Relaxed structures from a DFT study of SiCl4 adsorbed on hydroxylated MgO(111), with 13.1 bridging OH per nm²

They can include metastable forms and reference structures, such as a clean host or a free molecule. Learned potentials proposed many of the starting structures, and made any amorphous part.

A slab (Cl4H24Mg36O48Si), relaxed in r2SCAN+rVV10 with the first 36 atoms held:
113
Lattice="10.2758 0 0 -5.1379 8.8991 0 0 0 30" pbc="T T F"
H 0.854 1.482 5
H 5.992 1.482 5
H 3.423 2.966 5
H 8.561 2.966 5
H 0.854 4.449 5
H 5.992 4.449 5
H -1.714 5.932 5
H 3.423 5.932 5
H 0.854 7.415 5
H 5.992 7.415 5
H -1.714 8.898 5
H 3.424 8.898 5
O 0.855 1.48 5.954
O 5.993 1.48 5.954
O 3.424 2.963 5.954
O 8.562 2.963 5.954
O 0.855 4.446 5.954
O 5.993 4.446 5.954
O -1.714 5.929 5.954
O 3.424 5.929 5.954
O 0.855 7.412 5.954
O 5.993 7.412 5.954
O -1.714 8.896 5.954
O 3.424 8.896 5.954
Mg 2.567 1.48 7.016
Mg 7.705 1.48 7.016
Mg -0.002 2.963 7.016
Mg 5.136 2.963 7.016
Mg 2.567 4.446 7.016
Mg 7.705 4.446 7.016
Mg -0.002 5.93 7.016
Mg 5.136 5.93 7.016
Mg -2.57 7.413 7.016
Mg 2.567 7.413 7.016
Mg -0.002 8.896 7.016
Mg 5.136 8.896 7.016
O 4.28 1.484 8.225
O 9.42 1.479 8.231
O 1.711 2.963 8.232
O 6.853 2.971 8.238
O -0.857 4.449 8.241
O 4.277 4.448 8.23
O 1.702 5.93 8.242
O 6.849 5.93 8.237
O -0.858 7.411 8.239
O 4.276 7.413 8.232
O -3.425 8.891 8.236
O 1.714 8.897 8.227
Mg 3.418 0.02 9.427
Mg 5.997 1.49 9.445
Mg 8.566 2.953 9.448
Mg 5.981 4.443 9.443
Mg -1.716 5.924 9.442
Mg 0.87 7.419 9.434
Mg 5.979 7.419 9.443
Mg 0.854 1.478 9.458
Mg 3.422 2.967 9.455
Mg 0.862 4.437 9.451
Mg 3.42 5.928 9.457
Mg 3.426 8.896 9.455
O 5.147 0.016 10.613
O 7.706 1.481 10.649
O 0.003 2.955 10.643
O 5.123 5.931 10.637
O 2.57 1.475 10.651
O 5.139 2.97 10.651
O 2.56 4.447 10.66
O -2.548 4.481 10.688
O -0.04 5.936 10.716
O -2.559 7.385 10.677
O 2.555 7.409 10.662
O 5.138 8.888 10.661
Mg -0.841 7.524 11.747
Mg 6.772 5.928 11.812
Mg 1.706 0.003 11.913
Mg 4.276 1.494 11.893
Mg 9.409 1.467 11.912
Mg 1.718 2.955 11.903
Mg 6.845 2.951 11.896
Mg -0.826 4.371 11.851
Mg 4.283 4.443 11.912
Mg 1.726 5.92 11.912
Mg 4.286 7.414 11.912
Mg 1.711 8.888 11.875
O 0.848 1.479 12.941
O 5.988 1.452 12.93
O -1.711 2.974 12.908
O 3.427 2.964 12.944
O 0.839 4.448 12.933
O 6.028 4.472 12.903
O 3.428 5.932 12.943
O -4.242 7.382 12.921
O 0.758 7.353 12.942
O -1.708 8.87 12.892
O 3.399 8.877 12.944
H -0.511 6.344 13.609
O -1.41 5.947 13.778
H -1.572 8.803 13.842
H 8.549 0.021 13.899
H 0.863 1.469 13.897
H 5.979 1.478 13.887
H 3.446 2.937 13.899
H 8.481 3.08 13.86
H 0.814 4.385 13.889
H 6.137 4.453 13.858
H 3.441 5.926 13.899
H -4.19 7.341 13.878
H 0.801 7.672 13.853
Si -1.617 5.991 15.445
Cl 7.509 4.113 15.624
Cl -0.48 7.965 15.692
Cl -3.318 7.031 16.113
Cl -0.01 5.06 16.417

A slab (Cl4H24Mg36O48Si), relaxed in r2SCAN+rVV10 with the first 36 atoms held:
113
Lattice="10.2758 0 0 -5.1379 8.8991 0 0 0 30" pbc="T T F"
H 0.854 1.482 5
H 5.992 1.482 5
H 3.423 2.966 5
H 8.561 2.966 5
H 0.854 4.449 5
H 5.992 4.449 5
H -1.714 5.932 5
H 3.423 5.932 5
H 0.854 7.415 5
H 5.992 7.415 5
H -1.714 8.898 5
H 3.424 8.898 5
O 0.855 1.48 5.954
O 5.993 1.48 5.954
O 3.424 2.963 5.954
O 8.562 2.963 5.954
O 0.855 4.446 5.954
O 5.993 4.446 5.954
O -1.714 5.929 5.954
O 3.424 5.929 5.954
O 0.855 7.412 5.954
O 5.993 7.412 5.954
O -1.714 8.896 5.954
O 3.424 8.896 5.954
Mg 2.567 1.48 7.016
Mg 7.705 1.48 7.016
Mg -0.002 2.963 7.016
Mg 5.136 2.963 7.016
Mg 2.567 4.446 7.016
Mg 7.705 4.446 7.016
Mg -0.002 5.93 7.016
Mg 5.136 5.93 7.016
Mg -2.57 7.413 7.016
Mg 2.567 7.413 7.016
Mg -0.002 8.896 7.016
Mg 5.136 8.896 7.016
O 4.28 1.48 8.235
O 9.418 1.48 8.235
O 1.71 2.963 8.235
O 6.849 2.963 8.235
O -0.858 4.446 8.235
O 4.28 4.446 8.234
O 1.711 5.93 8.234
O 6.849 5.93 8.235
O -0.858 7.413 8.235
O 4.28 7.413 8.235
O -3.427 8.896 8.235
O 1.711 8.896 8.235
Mg 0.854 1.48 9.448
Mg 5.993 1.48 9.447
Mg 3.424 2.963 9.446
Mg 8.561 2.963 9.448
Mg 0.854 4.446 9.446
Mg 5.992 4.446 9.447
Mg -1.714 5.93 9.448
Mg 3.424 5.929 9.445
Mg 0.854 7.413 9.447
Mg 5.992 7.413 9.447
Mg -1.714 8.895 9.448
Mg 3.424 8.896 9.447
O 2.567 1.48 10.659
O 7.705 1.48 10.662
O -0.002 2.963 10.661
O 5.136 2.964 10.659
O 2.569 4.446 10.657
O 7.705 4.446 10.659
O -0.003 5.93 10.659
O 5.135 5.929 10.659
O -2.571 7.413 10.661
O 2.569 7.413 10.657
O -0.002 8.896 10.66
O 5.136 8.896 10.662
Mg 4.28 1.481 11.875
Mg 9.418 1.48 11.882
Mg 1.712 2.962 11.877
Mg 6.849 2.964 11.879
Mg -0.858 4.447 11.878
Mg 4.279 4.447 11.88
Mg 1.712 5.929 11.871
Mg 6.848 5.929 11.875
Mg -0.858 7.413 11.884
Mg 4.278 7.413 11.877
Mg -3.426 8.896 11.881
Mg 1.71 8.896 11.878
O 3.426 0.002 12.94
O 0.855 1.48 12.943
O 5.992 1.481 12.94
O 3.424 2.964 12.942
O 8.561 2.965 12.944
O 0.857 4.445 12.933
O 5.992 4.448 12.943
O -1.718 5.929 12.94
O 3.421 5.93 12.942
O 0.857 7.408 12.936
O 5.99 7.412 12.939
O 3.421 8.895 12.943
H 3.412 0.004 13.893
H 0.862 1.485 13.897
H 5.962 1.5 13.893
H -1.712 2.971 13.897
H 3.428 2.956 13.895
H 0.898 4.467 13.885
H 5.993 4.451 13.896
H -1.733 5.888 13.892
H 3.411 5.928 13.895
H 0.901 7.422 13.887
H 5.971 7.382 13.891
H 3.422 8.898 13.897
Cl -0.17 5.448 16.215
Cl -2.599 7.683 16.201
Cl 0.554 8.674 16.234
Si -0.743 7.267 16.889
Cl -0.76 7.26 18.911
